Relaxed structures from a DFT study of gaseous SnCl3(OiPr); name: trichloro(isopropoxo)tin

They can include metastable forms and fragments. An ion may have rearranged or come apart. Learned potentials proposed many of the starting structures.

The neutral form of SnCl3(OiPr) (3 C, 3 Cl, 7 H, 1 O and 1 Sn atoms, singlet), relaxed in ωB97X-D3(BJ):
15
pbc="F F F"
Sn -2.252 0.566 -0.189
Cl -2.186 2.808 0.247
Cl -2.77 -0.541 1.746
Cl -3.851 0.182 -1.762
C 0.883 0.622 0.924
C 0.459 -0.512 -0.001
C 1.597 -1.013 -0.877
O -0.588 -0.084 -0.895
H 1.215 1.492 0.336
H 0.057 0.942 1.582
H 1.71 0.301 1.577
H 0.078 -1.351 0.61
H 1.242 -1.81 -1.547
H 2.414 -1.412 -0.256
H 1.992 -0.19 -1.494

The cation of SnCl3(OiPr) (3 C, 3 Cl, 7 H, 1 O and 1 Sn atoms, charge +1, doublet), relaxed in ωB97X-D3(BJ):
15
pbc="F F F"
Sn -1.638 0.012 -1.722
Cl -3.849 0.192 -1.435
Cl -0.916 -1.798 -2.838
Cl -0.549 1.936 -2.153
C 0.323 0.972 1.568
C 0.184 -0.458 0.787
C 1.341 -0.714 -0.149
O -1.053 -0.383 0.25
H 0.381 1.76 0.805
H -0.532 1.113 2.239
H 1.263 0.87 2.127
H 0.124 -1.144 1.659
H 1.218 -1.694 -0.635
H 2.283 -0.729 0.418
H 1.421 0.066 -0.922

The anion of SnCl3(OiPr) (3 C, 3 Cl, 7 H, 1 O and 1 Sn atoms, charge -1, doublet), relaxed in ωB97X-D3(BJ):
15
pbc="F F F"
Sn -0.553 1.533 -1.959
Cl 1.867 2.165 -1.691
Cl -2.404 0.743 -3.417
Cl -1.6 2.92 -0.283
C 1.393 -1.118 0.274
C 0.192 -0.175 0.328
C -0.829 -0.591 1.386
O -0.444 -0.157 -0.938
H 1.906 -1.169 1.251
H 1.062 -2.133 -0.005
H 2.111 -0.763 -0.481
H 0.567 0.832 0.595
H -1.23 -1.591 1.149
H -0.374 -0.62 2.392
H -1.665 0.125 1.398
